Relaxed structures from a DFT study of an O vacancy near the interface of amorphous HfO2 on amorphous In2O3

They can include metastable forms and reference structures, such as a clean host or a free molecule. Learned potentials proposed many of the starting structures, and made any amorphous part.

A reaction's end (H2Hf40In52O157, charge +2), relaxed in r2SCAN:
251
Lattice="11 0 0 0 11 0 0 0 26.2338" pbc="T T T"
O 10.878 9.497 0.005
Hf 7.719 8.142 0.212
Hf 5.609 5.468 0.323
O 9.526 7.154 0.264
O 5.831 9.465 0.263
O 10.978 4.584 0.425
In 1.819 5.687 0.538
O 3.912 6.43 0.514
In 9.826 0.237 0.633
O 1.058 0.833 0.571
O 7.721 0.889 0.746
O 2.715 3.678 0.989
O 2.784 9.673 1.113
In 5.718 0.339 1.391
In 0.759 2.906 1.405
In 4.299 8.277 1.385
O 3.774 1.272 1.592
O 6.517 7.164 1.624
O 8.67 9.354 1.655
O 9.902 1.993 1.897
In 10.743 8.317 1.874
In 7.913 2.846 2.032
O 5.585 4.591 2.102
O 1.534 7.23 2.057
In 2.121 0.145 2.45
O 6.091 2.005 2.655
In 4.191 3.06 2.692
O 1.002 4.736 2.906
O 0.203 10.169 3.064
O 8.2 4.66 3.154
O 5.615 10.16 3.235
O 1.36 1.941 3.292
In 7.489 9.194 3.313
O 4.292 7.455 3.381
In 6.392 5.976 3.454
In 10.139 5.329 3.58
O 10.042 7.443 3.713
In 2.366 6.413 3.763
In 10.291 1.425 3.923
O 8.249 1.94 4.08
O 3.507 4.497 4.166
O 7.151 7.586 4.472
O 2.686 10.538 4.499
In 6.334 0.927 4.575
O 4.344 1.981 4.658
In 1.584 3.582 4.65
O 10.425 3.423 4.811
In 4.243 9.022 4.829
In 0.795 9.558 5.018
O 7.884 10.396 4.96
In 8.217 3.641 5.346
O 2.248 8.021 5.255
O 6.359 5.032 5.421
O 1.301 5.568 5.56
In 8.945 7.526 5.595
O 10.725 0.45 5.698
O 9.203 5.498 5.658
In 4.778 3.691 5.821
In 3.213 0.844 6.128
O 6.7 2.407 6.217
O 5.109 10.666 6.165
O 1.861 2.54 6.439
O 10.364 8.866 6.471
O 4.604 7.891 6.642
In 9.007 10.546 6.655
In 10.761 4.873 6.916
In 2.601 6.704 6.969
O 7.557 7.876 7.14
In 5.984 6.311 7.158
O 4.148 5.167 7.253
In 0.337 1.566 7.521
O 4.229 2.303 7.495
O 9.713 3.065 7.492
O 1.888 10.875 7.602
In 5.739 9.314 7.836
In 6.043 1.376 7.888
O 1.515 4.961 8.143
O 7.424 10.757 8.093
O 10.063 6.36 8.264
O 10.14 0.051 8.417
In 2.965 3.598 8.521
O 1.681 7.655 8.566
In 0.399 9.26 8.556
O 7.283 5.106 8.663
In 8.294 7.157 8.976
O 4.723 10.916 9.003
O 5.978 7.622 9.105
In 8.734 3.523 9.305
O 1.494 2.154 9.359
In 2.665 0.34 9.572
O 6.659 2.347 9.674
In 0.653 6.05 9.67
O 9.563 8.773 9.726
In 8.652 10.753 9.986
O 4.058 4.168 10.177
In 6.051 4.391 10.24
O 10.362 4.427 10.191
O 1.38 9.947 10.401
O 9.327 1.817 10.619
In 5.554 0.698 10.846
O 6.701 9.909 10.837
In 0.363 2.867 11.063
O 7.929 7.083 11.124
In 5.7 7.971 11.144
O 3.59 1.09 11.327
H 7.913 6.115 11.297
O 3.625 7.383 11.298
O 0.524 7.137 11.436
O 7.739 4.346 11.515
O 1.718 4.668 11.52
H 5.626 5.882 11.47
In 9.719 8.221 11.826
In 2.027 8.618 11.842
In 3.666 5.382 11.928
O 9.018 10.239 12.055
In 8.188 2.44 12.325
O 6.641 1.103 12.517
O 0.955 1.78 12.768
In 3.06 2.261 12.987
O 10.093 3.923 13.037
In 0.435 5.555 12.953
O 4.5 3.734 13.07
O 5.835 8.594 13.147
In 7.161 10.185 13.233
O 0.231 9.036 13.293
O 9.618 6.834 13.445
In 8.379 5.167 13.54
O 3.15 9.114 13.514
In 10.276 10.856 13.602
O 9.265 1.636 13.974
O 7.223 3.429 14.157
O 4.052 6.091 14.163
O 1.584 4.039 14.253
O 3.667 1.064 14.574
Hf 0.131 2.716 14.601
O 6.804 5.932 14.619
O 8.826 9.405 14.641
Hf 4.519 8.132 14.713
Hf 5.381 4.323 14.833
O 0.854 6.498 14.791
In 2.263 10.486 14.773
O 6.916 0.348 15.142
O 0.525 0.605 15.133
Hf 10.506 8.031 15.174
O 9.615 3.688 15.64
Hf 2.48 5.543 15.569
Hf 7.942 2.18 15.654
O 1.232 8.918 15.713
O 6.231 8.44 15.759
O 3.608 3.861 15.91
O 3.888 9.793 16.038
Hf 4.924 0.642 16.191
O 5.91 2.623 16.237
O 9.198 6.51 16.232
O 3.375 7.242 16.325
Hf 7.129 6.846 16.49
Hf 8.081 10.063 16.508
O 9.174 0.82 16.564
O 0.87 2.521 16.591
O 5.672 5.373 16.733
O 10.03 9.305 16.89
Hf 9.369 4.746 17.331
Hf 0.116 0.824 17.418
O 1.793 5.087 17.389
Hf 2.281 8.57 17.391
O 8.032 3.214 17.506
O 6.258 10.739 17.472
O 3.65 1.183 17.606
Hf 2.575 3.142 17.667
O 7.81 8.375 17.755
O 1.498 10.44 17.902
Hf 6.239 3.998 18.029
O 0.684 7.501 18.092
O 7.651 5.619 18.258
O 4.403 3.44 18.558
O 10.632 4.48 18.778
Hf 9.956 8.631 18.845
O 8.5 10.386 18.795
O 1.504 1.714 18.934
O 10.085 1.589 19.033
Hf 6.577 9.691 19.131
O 3.192 9.08 19.182
Hf 2.935 0.177 19.391
Hf 1.226 5.854 19.373
O 5.839 7.856 19.361
O 2.141 3.917 19.643
O 3.155 6.308 19.567
O 9.045 7.219 19.895
O 4.975 10.74 19.912
Hf 0.242 2.956 20.148
O 6.126 4.484 20.089
Hf 7.138 6.42 20.238
O 10.506 9.935 20.258
Hf 8.95 0.608 20.427
Hf 4.098 3.678 20.538
Hf 4.033 7.705 20.511
O 7.211 1.808 20.59
O 0.487 7.459 20.606
O 3.668 1.714 20.785
O 7.207 10.245 21.048
O 0.294 4.93 21.176
O 1.932 10.765 21.202
O 9.588 2.494 21.344
O 8.442 5.136 21.272
Hf 5.639 0.785 21.55
O 5.476 6.682 21.506
Hf 0.855 9.114 21.737
Hf 7.461 3.496 21.835
Hf 9.904 6.539 21.836
O 1.1 2.482 21.988
O 3.204 4.734 21.982
O 7.806 7.587 21.997
O 2.778 8.084 22.034
O 5.38 2.855 22.152
O 9.327 0.133 22.376
O 10.016 8.532 22.632
O 4.259 10.929 22.726
Hf 2.478 1.073 22.824
Hf 8.056 9.564 22.884
Hf 1.326 4.453 23.021
O 6.463 4.8 23.178
O 0.672 6.476 23.181
Hf 10.235 1.79 23.294
Hf 6.479 6.818 23.385
O 6.787 0.336 23.504
O 8.216 2.793 23.522
Hf 4.448 4.404 23.618
O 6.164 8.848 23.627
O 0.816 0.602 23.818
O 2.999 2.829 23.811
O 1.161 9.047 23.819
O 9.239 6.279 23.889
O 10.766 3.661 24.008
O 4.56 6.443 23.96
Hf 2.626 7.318 23.999
O 2.5 5.232 24.512
Hf 5.029 10.307 24.534
Hf 10.478 7.876 24.68
O 8.586 9.012 24.794
O 3.141 0.435 24.863
O 3.529 8.915 24.916
O 9.357 1.126 25.025
Hf 7.431 1.778 25.102
In 9.405 4.751 25.327
O 6.908 6.555 25.404
O 4.997 3.873 25.501
O 5.489 1.123 25.584
O 1.281 7.371 25.598
Hf 1.784 10.096 25.557
In 3.549 2.245 25.873
O 7.828 3.619 26.197

A reaction's end (H2Hf40In52O157, charge +2), relaxed in r2SCAN:
251
Lattice="11 0 0 0 11 0 0 0 26.2338" pbc="T T T"
O 10.887 9.498 0.015
Hf 7.723 8.167 0.206
Hf 5.564 5.489 0.304
O 9.525 7.16 0.26
O 5.845 9.479 0.251
O 10.977 4.595 0.45
O 3.888 6.468 0.541
In 9.839 0.24 0.604
O 1.081 0.829 0.567
In 1.804 5.715 0.58
O 7.733 0.884 0.734
O 2.724 3.688 0.989
O 2.806 9.667 1.119
In 5.733 0.345 1.381
In 0.779 2.904 1.4
In 4.342 8.3 1.432
O 3.787 1.274 1.587
O 6.516 7.229 1.672
O 8.668 9.347 1.678
O 9.927 1.982 1.868
In 10.716 8.334 1.896
In 7.938 2.824 2.009
O 5.571 4.61 2.079
O 1.496 7.253 2.102
In 2.14 0.14 2.447
O 6.099 2.019 2.642
In 4.191 3.065 2.692
O 1.038 4.76 2.912
O 8.223 4.64 3.118
O 0.207 10.183 3.09
O 5.621 10.138 3.218
O 1.389 1.938 3.289
In 7.47 9.107 3.326
In 6.457 5.932 3.43
O 4.269 7.468 3.412
In 10.151 5.321 3.561
O 9.981 7.432 3.72
In 2.367 6.423 3.794
In 10.314 1.368 3.882
O 8.27 1.883 4.041
O 3.511 4.486 4.192
In 6.348 0.901 4.536
O 2.694 10.518 4.495
O 4.345 1.961 4.643
O 7.116 7.532 4.551
O 10.427 3.392 4.716
In 1.575 3.581 4.656
In 4.247 9.017 4.861
In 0.811 9.55 5.046
O 7.868 10.344 4.957
In 8.277 3.563 5.34
O 2.256 8.01 5.312
O 6.388 4.969 5.376
O 1.304 5.552 5.598
In 8.957 7.489 5.645
O 10.709 0.42 5.689
O 9.216 5.456 5.653
In 4.792 3.67 5.816
In 3.204 0.835 6.106
O 6.713 2.366 6.181
O 5.119 10.668 6.184
O 1.836 2.542 6.461
O 10.377 8.842 6.482
In 8.989 10.499 6.65
O 4.625 7.892 6.67
In 10.742 4.896 6.965
In 6.055 6.333 7.001
In 2.618 6.678 7.023
O 7.597 7.828 7.216
O 4.222 5.16 7.295
O 9.688 3.011 7.356
In 0.318 1.496 7.497
O 4.217 2.291 7.461
O 1.886 10.859 7.571
In 5.989 1.257 7.774
In 5.756 9.249 7.917
O 7.412 10.702 8.091
O 1.487 4.953 8.177
O 10.056 6.423 8.277
O 10.112 0.007 8.42
In 2.853 3.495 8.456
O 7.327 5.05 8.557
O 1.677 7.617 8.612
In 0.327 9.167 8.585
O 4.696 10.876 8.988
In 8.63 3.314 9.132
In 8.25 7.049 9.136
O 6.001 7.54 9.157
O 1.414 2.094 9.356
O 6.61 2.369 9.483
In 2.627 0.276 9.563
In 0.596 6.011 9.723
In 5.835 4.448 9.827
O 9.499 8.744 9.761
O 10.184 4.352 10.042
In 8.614 10.712 9.999
O 3.907 4.032 10.16
O 1.338 9.905 10.397
O 9.236 1.794 10.601
In 5.565 0.72 10.786
O 6.674 9.909 10.82
In 0.278 2.904 11.024
H 5.484 5.838 11.238
In 5.756 7.903 11.2
O 3.591 1.044 11.291
O 7.905 6.972 11.327
O 3.607 7.374 11.325
O 1.576 4.715 11.477
O 0.434 7.136 11.46
O 7.036 4.099 11.651
In 3.586 5.361 11.872
In 9.634 8.23 11.868
In 1.982 8.585 11.864
O 8.981 10.27 12.087
H 6.245 3.843 12.188
In 8.256 2.467 12.388
O 6.648 1.154 12.457
O 0.944 1.884 12.745
In 3.08 2.227 12.926
O 9.803 4.048 12.853
O 4.503 3.749 13.014
In 8.098 5.542 13.021
In 0.3 5.561 13.008
O 5.836 8.618 13.164
In 7.117 10.242 13.231
O 0.234 9.063 13.3
O 9.604 6.904 13.54
O 3.145 9.105 13.513
In 10.245 10.841 13.642
O 9.302 1.661 14.005
O 7.188 3.476 14.178
O 1.471 4.114 14.244
O 4.03 6.088 14.151
O 3.67 1.075 14.547
O 6.772 5.997 14.542
Hf 0.128 2.705 14.641
Hf 4.513 8.127 14.714
O 8.822 9.425 14.676
Hf 5.385 4.354 14.834
O 0.87 6.561 14.782
In 2.271 10.484 14.763
O 6.914 0.395 15.126
O 0.539 0.609 15.114
Hf 10.51 8.053 15.204
Hf 2.465 5.567 15.555
Hf 7.936 2.258 15.651
O 9.658 3.687 15.667
O 1.24 8.944 15.739
O 6.213 8.457 15.771
O 3.58 3.868 15.872
O 3.891 9.813 16.037
Hf 4.923 0.667 16.185
O 5.901 2.651 16.267
O 9.243 6.571 16.28
O 3.375 7.248 16.329
Hf 7.162 6.876 16.439
Hf 8.086 10.124 16.516
O 9.169 0.873 16.56
O 0.896 2.491 16.575
O 5.697 5.4 16.685
O 10.065 9.425 16.924
Hf 9.383 4.781 17.321
Hf 0.108 0.797 17.423
O 1.782 5.098 17.381
Hf 2.296 8.583 17.403
O 8.034 3.259 17.509
O 6.254 10.765 17.462
O 3.657 1.212 17.605
Hf 2.573 3.155 17.659
O 7.828 8.407 17.733
O 1.527 10.452 17.918
Hf 6.239 4.036 18.016
O 0.682 7.525 18.1
O 7.638 5.661 18.238
O 4.394 3.496 18.542
O 10.63 4.491 18.78
Hf 9.95 8.652 18.836
O 8.482 10.416 18.8
O 1.505 1.727 18.928
O 10.093 1.587 19.034
Hf 6.569 9.713 19.124
O 3.213 9.09 19.197
Hf 2.941 0.195 19.39
Hf 1.225 5.867 19.374
O 5.847 7.876 19.376
O 2.137 3.931 19.641
O 3.158 6.317 19.568
O 9.054 7.226 19.891
O 4.982 10.778 19.898
Hf 0.246 2.966 20.141
O 6.133 4.501 20.082
Hf 7.145 6.437 20.229
O 10.503 9.94 20.256
Hf 8.946 0.625 20.427
Hf 4.095 3.7 20.527
Hf 4.039 7.707 20.524
O 7.213 1.823 20.589
O 0.501 7.465 20.623
O 3.667 1.737 20.782
O 7.199 10.256 21.049
O 0.296 4.943 21.179
O 1.936 10.774 21.199
O 9.59 2.511 21.336
O 8.443 5.153 21.274
Hf 5.639 0.804 21.545
O 5.487 6.684 21.52
Hf 0.859 9.124 21.741
Hf 7.463 3.51 21.829
Hf 9.905 6.553 21.837
O 1.098 2.494 21.989
O 3.205 4.749 21.982
O 7.813 7.604 21.993
O 2.784 8.082 22.047
O 5.381 2.875 22.145
O 9.329 0.144 22.37
O 10.021 8.544 22.637
O 4.263 10.938 22.719
Hf 2.479 1.081 22.822
Hf 8.058 9.575 22.879
Hf 1.325 4.465 23.025
O 6.475 4.8 23.194
O 0.653 6.478 23.206
Hf 10.241 1.803 23.282
Hf 6.509 6.815 23.393
O 6.789 0.34 23.499
O 8.22 2.79 23.507
Hf 4.452 4.41 23.61
O 6.178 8.846 23.636
O 0.817 0.607 23.806
O 3.005 2.834 23.811
O 1.167 9.047 23.825
O 9.21 6.294 23.89
O 10.767 3.671 24.017
O 4.585 6.441 23.994
Hf 2.638 7.32 24.013
O 2.507 5.24 24.51
Hf 5.037 10.313 24.526
Hf 10.483 7.882 24.683
O 8.597 9.034 24.799
O 3.145 0.435 24.86
O 3.541 8.921 24.91
O 9.364 1.129 25.009
Hf 7.44 1.782 25.089
In 9.412 4.768 25.335
O 6.902 6.57 25.436
O 4.992 3.883 25.501
O 5.495 1.134 25.576
O 1.29 7.382 25.61
Hf 1.802 10.088 25.566
In 3.554 2.246 25.87
O 7.85 3.606 26.183

A reaction's end (H2Hf40In52O157, charge +2), relaxed in r2SCAN:
251
Lattice="11 0 0 0 11 0 0 0 26.2338" pbc="T T T"
Hf 7.719 8.152 0.192
Hf 5.593 5.477 0.291
O 9.522 7.181 0.268
O 5.826 9.491 0.26
O 10.958 4.584 0.39
In 1.8 5.681 0.495
O 3.892 6.435 0.501
In 9.817 0.248 0.643
O 1.036 0.848 0.577
O 7.704 0.908 0.749
O 2.685 3.684 0.987
O 2.758 9.676 1.121
In 4.291 8.292 1.34
In 5.694 0.363 1.384
In 0.722 2.92 1.404
O 3.746 1.284 1.588
O 6.489 7.198 1.602
O 8.652 9.383 1.64
O 9.872 2.008 1.917
In 10.719 8.331 1.857
In 7.886 2.871 2.015
O 1.482 7.201 2.033
O 5.565 4.613 2.079
In 2.088 0.16 2.449
O 6.063 2.03 2.652
In 4.168 3.084 2.67
O 0.926 4.714 2.899
O 0.181 10.169 3.056
O 8.16 4.695 3.158
O 5.586 10.194 3.238
O 1.307 1.945 3.309
In 7.468 9.237 3.294
In 6.298 6.045 3.428
O 4.276 7.47 3.357
In 10.1 5.38 3.58
In 2.347 6.424 3.723
O 9.983 7.486 3.708
In 10.245 1.469 3.958
O 8.209 1.985 4.079
O 3.465 4.527 4.133
O 7.077 7.643 4.466
O 2.643 10.565 4.515
In 6.296 0.959 4.576
O 4.288 2.015 4.646
In 1.556 3.594 4.63
In 4.215 9.056 4.801
O 10.376 3.463 4.895
In 0.746 9.567 5.011
O 7.863 10.431 4.952
O 2.222 8.039 5.203
In 8.108 3.731 5.272
O 6.291 5.083 5.378
O 1.256 5.598 5.516
In 8.862 7.581 5.585
O 10.687 0.476 5.724
O 9.153 5.557 5.668
In 4.729 3.719 5.809
In 3.166 0.881 6.135
O 6.645 2.461 6.2
O 5.07 10.713 6.157
O 1.813 2.589 6.447
O 10.315 8.878 6.474
O 4.563 7.936 6.634
In 8.965 10.567 6.669
In 10.732 4.84 6.833
In 2.569 6.729 6.905
In 5.945 6.357 7.13
O 4.091 5.213 7.204
O 7.521 7.904 7.173
O 4.179 2.346 7.491
In 0.301 1.613 7.561
O 1.851 10.925 7.638
O 9.782 3.139 7.677
In 5.679 9.386 7.824
In 6.007 1.427 7.891
O 1.448 5.023 8.116
O 7.392 10.806 8.093
O 10.097 0.095 8.44
O 1.53 7.699 8.42
In 2.894 3.64 8.506
O 9.757 6.002 8.488
O 7.149 5.208 8.614
In 0.393 9.388 8.568
O 4.687 10.95 9.035
In 8.127 7.242 9.105
O 5.93 7.773 9.154
O 1.476 2.177 9.382
In 8.988 4.008 9.42
In 2.668 0.376 9.623
In 0.564 6.201 9.564
O 6.474 2.343 9.693
O 9.579 8.758 9.704
In 8.627 10.911 10.002
O 4.013 4.377 10.081
In 6.021 4.358 10.138
O 1.414 9.928 10.422
O 9.332 1.964 10.604
O 10.659 4.577 10.57
In 5.489 0.875 10.902
O 6.706 10.163 10.914
In 0.37 2.706 11.16
In 5.727 8.217 11.174
O 7.799 4.371 11.31
O 7.765 7.303 11.278
O 3.714 7.458 11.278
O 3.522 1.212 11.38
O 0.633 7.058 11.443
H 5.652 5.681 11.699
In 9.708 8.24 11.791
In 3.682 5.455 11.886
In 2.047 8.592 11.89
O 1.998 4.218 11.956
O 9.057 10.307 12.019
In 8.334 2.649 12.421
O 6.625 1.407 12.56
O 0.879 1.461 12.824
In 0.259 5.383 12.804
In 7.727 5.845 12.881
H 5.463 2.668 12.963
O 10.237 3.606 13.001
In 2.882 2.39 13.074
O 4.789 3.387 13.126
O 5.865 8.79 13.186
O 0.222 8.977 13.24
In 7.212 10.403 13.208
O 9.55 6.758 13.335
In 10.394 10.877 13.498
O 3.169 9.015 13.572
O 9.184 1.528 14.026
O 3.979 5.883 14.041
O 7.296 3.714 14.208
O 1.619 3.771 14.426
O 6.52 6.241 14.524
O 3.628 1.063 14.582
O 0.799 6.37 14.624
O 8.868 9.377 14.638
Hf 0.096 2.564 14.691
Hf 4.639 8.079 14.717
In 2.29 10.44 14.799
Hf 5.418 4.406 14.903
O 6.9 0.368 15.128
Hf 10.511 7.983 15.094
O 0.498 0.477 15.213
Hf 2.41 5.466 15.496
Hf 7.949 2.241 15.629
O 9.678 3.608 15.697
O 1.244 8.793 15.673
O 6.278 8.514 15.838
O 3.664 3.884 15.942
O 3.93 9.74 16.031
Hf 4.936 0.639 16.166
O 5.937 2.631 16.229
O 9.217 6.521 16.194
O 3.405 7.153 16.226
Hf 7.203 6.894 16.496
Hf 8.11 10.086 16.482
O 9.134 0.858 16.589
O 0.871 2.394 16.68
O 5.788 5.38 16.725
O 10.09 9.402 16.916
Hf 9.404 4.736 17.308
O 1.746 5.04 17.339
Hf 2.33 8.499 17.347
Hf 0.088 0.696 17.448
O 8.056 3.225 17.522
O 6.279 10.756 17.47
O 3.676 1.173 17.604
Hf 2.579 3.092 17.65
O 7.888 8.379 17.758
O 1.584 10.378 17.842
Hf 6.279 3.992 18.049
O 0.705 7.471 18.075
O 7.695 5.636 18.261
O 4.425 3.442 18.543
O 10.627 4.461 18.787
Hf 9.983 8.622 18.827
O 8.506 10.386 18.816
O 1.515 1.629 18.985
O 10.085 1.568 19.047
Hf 6.59 9.693 19.115
O 3.221 9.023 19.153
Hf 1.232 5.823 19.347
O 5.867 7.842 19.341
Hf 2.95 0.134 19.366
O 3.174 6.26 19.536
O 2.144 3.878 19.608
O 9.072 7.217 19.906
O 4.982 10.718 19.905
Hf 0.253 2.919 20.13
O 6.154 4.476 20.089
Hf 7.168 6.42 20.226
O 10.553 9.927 20.225
Hf 8.943 0.611 20.429
Hf 4.106 3.662 20.515
Hf 4.047 7.664 20.486
O 7.213 1.809 20.587
O 0.516 7.435 20.59
O 3.695 1.699 20.771
O 7.199 10.247 21.051
O 0.316 4.914 21.166
O 1.972 10.731 21.203
O 9.59 2.494 21.35
O 8.456 5.135 21.283
Hf 5.634 0.782 21.532
O 5.495 6.663 21.494
Hf 0.876 9.092 21.714
Hf 7.472 3.494 21.833
Hf 9.927 6.529 21.823
O 1.105 2.458 21.979
O 3.211 4.722 21.964
O 7.811 7.594 21.991
O 2.804 8.056 22.018
O 5.387 2.858 22.147
O 9.338 0.12 22.369
O 10.031 8.525 22.615
O 4.271 10.931 22.728
Hf 2.48 1.057 22.812
Hf 8.059 9.559 22.872
Hf 1.336 4.441 23
O 6.476 4.792 23.19
O 0.681 6.471 23.17
Hf 10.241 1.779 23.29
Hf 6.488 6.814 23.37
O 6.798 0.333 23.515
O 8.227 2.8 23.531
Hf 4.457 4.392 23.597
O 6.17 8.842 23.636
O 0.822 0.593 23.822
O 3 2.822 23.797
O 1.178 9.042 23.8
O 9.246 6.281 23.884
O 10.776 3.651 23.989
O 4.57 6.432 23.956
Hf 2.637 7.313 23.986
O 2.501 5.229 24.499
Hf 5.034 10.311 24.531
Hf 10.48 7.877 24.665
O 8.594 9.016 24.781
O 3.139 0.429 24.863
O 3.535 8.908 24.926
O 9.357 1.126 25.029
Hf 7.427 1.768 25.091
In 9.389 4.721 25.282
O 6.913 6.56 25.397
O 4.973 3.875 25.495
Hf 1.777 10.093 25.544
O 5.476 1.136 25.577
O 1.281 7.381 25.583
In 3.524 2.25 25.862
O 7.808 3.627 26.188
O 10.874 9.51 26.226

A reaction's end (H2Hf40In52O157, charge +2), relaxed in r2SCAN:
251
Lattice="11 0 0 0 11 0 0 0 26.2338" pbc="T T T"
O 10.881 9.495 0.007
Hf 7.717 8.162 0.196
O 5.845 9.474 0.245
Hf 5.583 5.473 0.311
O 9.524 7.153 0.25
O 10.992 4.588 0.413
In 1.816 5.706 0.536
O 3.903 6.455 0.532
In 9.838 0.242 0.611
O 1.07 0.822 0.573
O 7.728 0.891 0.738
O 2.719 3.683 0.991
O 2.804 9.652 1.123
In 5.726 0.338 1.38
In 0.766 2.912 1.41
In 4.348 8.287 1.427
O 3.777 1.264 1.587
O 6.517 7.213 1.665
O 8.664 9.343 1.663
O 9.913 1.99 1.882
In 10.708 8.313 1.886
In 7.922 2.831 2.018
O 5.572 4.598 2.089
O 1.485 7.215 2.083
In 2.127 0.13 2.449
O 6.086 2.007 2.65
In 4.182 3.054 2.688
O 0.985 4.722 2.918
O 8.203 4.641 3.139
O 0.199 10.163 3.07
O 5.616 10.124 3.213
O 1.367 1.925 3.296
In 7.477 9.106 3.316
O 4.27 7.44 3.408
In 6.417 5.94 3.453
In 10.128 5.329 3.601
O 9.976 7.446 3.738
In 2.355 6.395 3.773
In 10.296 1.388 3.901
O 8.252 1.896 4.058
O 3.49 4.468 4.176
In 6.334 0.885 4.536
O 7.105 7.544 4.545
O 2.678 10.496 4.499
O 4.322 1.936 4.653
In 1.561 3.567 4.659
O 10.409 3.388 4.798
In 4.235 8.989 4.865
O 7.867 10.345 4.946
In 0.781 9.52 5.017
O 2.241 7.991 5.287
In 8.22 3.575 5.354
O 6.351 4.956 5.394
O 1.267 5.548 5.573
O 10.718 0.423 5.69
O 9.178 5.46 5.658
In 8.913 7.49 5.674
In 4.765 3.633 5.821
In 3.177 0.815 6.115
O 6.675 2.34 6.191
O 5.094 10.641 6.19
O 1.848 2.533 6.456
O 10.354 8.84 6.48
In 8.998 10.522 6.635
O 4.604 7.844 6.678
In 10.72 4.86 6.94
In 2.584 6.667 6.993
In 5.997 6.246 7.101
O 4.137 5.114 7.247
O 7.534 7.782 7.243
In 0.315 1.536 7.513
O 4.205 2.266 7.534
O 9.679 3.023 7.456
O 1.86 10.859 7.591
In 5.973 1.193 7.775
In 5.759 9.195 7.903
O 7.417 10.657 8.056
O 1.476 4.955 8.156
O 10.002 6.364 8.268
O 10.122 0.026 8.415
In 2.897 3.562 8.501
O 7.249 4.995 8.546
O 1.659 7.624 8.587
In 0.357 9.214 8.57
O 4.68 10.796 9.009
In 8.226 7.027 9.15
O 5.955 7.483 9.196
In 8.688 3.429 9.275
O 1.45 2.139 9.365
O 6.608 2.189 9.538
In 2.642 0.312 9.552
In 0.586 6.036 9.682
O 9.539 8.735 9.736
In 5.945 4.164 9.948
In 8.639 10.73 9.971
O 3.994 4.338 10.148
O 10.281 4.406 10.127
O 1.392 9.906 10.403
O 9.281 1.794 10.623
O 6.73 9.935 10.741
In 5.545 0.668 10.815
In 0.277 2.873 11.064
O 3.592 1.172 11.249
In 5.808 8.062 11.176
O 7.509 4.186 11.316
O 7.875 7.056 11.313
O 3.743 7.328 11.373
O 1.6 4.649 11.497
O 0.515 7.126 11.451
In 9.674 8.231 11.835
In 2.049 8.565 11.835
In 3.498 5.359 11.968
H 5.886 5.769 11.992
O 9.005 10.264 12.057
In 8.156 2.469 12.363
O 6.619 1.092 12.493
H 5.719 6.095 12.653
O 0.91 1.76 12.752
O 9.948 3.953 12.93
In 8.157 5.47 12.946
In 3.037 2.24 12.966
O 4.438 3.764 13.026
In 0.327 5.546 12.994
O 5.831 8.694 13.157
O 0.243 9.063 13.276
In 7.204 10.24 13.299
O 9.623 6.876 13.48
O 3.143 9.138 13.491
In 10.357 10.92 13.492
O 9.268 1.641 13.974
O 7.2 3.476 14.101
O 4.045 6.115 14.144
O 1.526 4.061 14.224
O 6.835 5.976 14.495
O 3.663 1.075 14.553
Hf 0.097 2.723 14.611
Hf 4.506 8.168 14.719
O 8.836 9.432 14.667
Hf 5.406 4.338 14.793
O 0.881 6.544 14.761
In 2.26 10.495 14.776
O 6.926 0.407 15.148
O 0.519 0.612 15.119
Hf 10.517 8.073 15.159
Hf 7.95 2.265 15.624
Hf 2.48 5.565 15.555
O 9.643 3.693 15.66
O 6.22 8.452 15.74
O 1.25 8.926 15.718
O 3.598 3.877 15.872
O 3.904 9.82 16.015
Hf 4.935 0.676 16.177
O 5.911 2.672 16.214
O 9.27 6.579 16.256
O 3.378 7.258 16.32
Hf 7.187 6.877 16.39
Hf 8.11 10.141 16.513
O 9.166 0.9 16.568
O 0.883 2.51 16.569
O 5.715 5.412 16.632
O 10.085 9.444 16.911
Hf 9.384 4.791 17.314
Hf 0.113 0.807 17.403
O 1.783 5.107 17.372
Hf 2.283 8.574 17.406
O 8.025 3.271 17.493
O 6.251 10.758 17.454
O 3.674 1.222 17.598
Hf 2.572 3.156 17.644
O 7.84 8.411 17.708
O 1.552 10.463 17.876
Hf 6.236 4.059 17.986
O 0.678 7.528 18.104
O 7.639 5.678 18.209
O 4.397 3.511 18.525
O 10.629 4.494 18.773
Hf 9.94 8.655 18.817
O 8.484 10.418 18.791
O 1.509 1.725 18.915
O 10.098 1.586 19.03
Hf 6.571 9.711 19.114
O 3.207 9.091 19.187
Hf 2.945 0.197 19.378
Hf 1.223 5.866 19.375
O 5.85 7.876 19.361
O 2.138 3.931 19.629
O 3.157 6.32 19.558
O 9.057 7.225 19.879
O 4.982 10.769 19.893
Hf 0.247 2.963 20.133
O 6.141 4.506 20.058
Hf 7.148 6.437 20.213
O 10.507 9.935 20.239
Hf 8.946 0.629 20.42
Hf 4.101 3.704 20.513
Hf 4.043 7.709 20.512
O 7.214 1.823 20.585
O 0.507 7.457 20.627
O 3.677 1.74 20.76
O 7.2 10.258 21.04
O 0.296 4.94 21.173
O 1.938 10.779 21.188
O 9.589 2.512 21.331
O 8.442 5.155 21.265
Hf 5.637 0.806 21.535
O 5.489 6.681 21.502
Hf 0.858 9.127 21.728
Hf 7.465 3.511 21.822
Hf 9.905 6.554 21.831
O 1.1 2.494 21.979
O 3.204 4.743 21.973
O 7.812 7.606 21.982
O 2.788 8.089 22.032
O 5.382 2.88 22.132
O 9.329 0.144 22.362
O 10.021 8.546 22.628
O 4.261 10.948 22.716
Hf 2.472 1.081 22.82
Hf 8.056 9.576 22.87
Hf 1.323 4.463 23.017
O 6.474 4.801 23.187
O 0.654 6.478 23.201
Hf 10.234 1.804 23.28
Hf 6.504 6.817 23.379
O 6.788 0.342 23.497
O 8.213 2.791 23.505
Hf 4.452 4.41 23.603
O 6.173 8.848 23.624
O 0.811 0.613 23.802
O 3.003 2.833 23.807
O 1.168 9.054 23.811
O 9.21 6.296 23.881
O 10.759 3.674 23.999
O 4.576 6.444 23.962
Hf 2.639 7.325 23.994
O 2.504 5.243 24.505
Hf 5.034 10.314 24.52
Hf 10.483 7.886 24.673
O 8.593 9.029 24.789
O 3.136 0.43 24.861
O 3.543 8.918 24.902
O 9.36 1.133 25.012
Hf 7.435 1.784 25.09
In 9.408 4.771 25.327
O 6.895 6.569 25.423
O 4.987 3.882 25.495
O 5.49 1.131 25.576
O 1.298 7.399 25.599
Hf 1.801 10.073 25.57
In 3.545 2.242 25.868
O 7.838 3.617 26.186
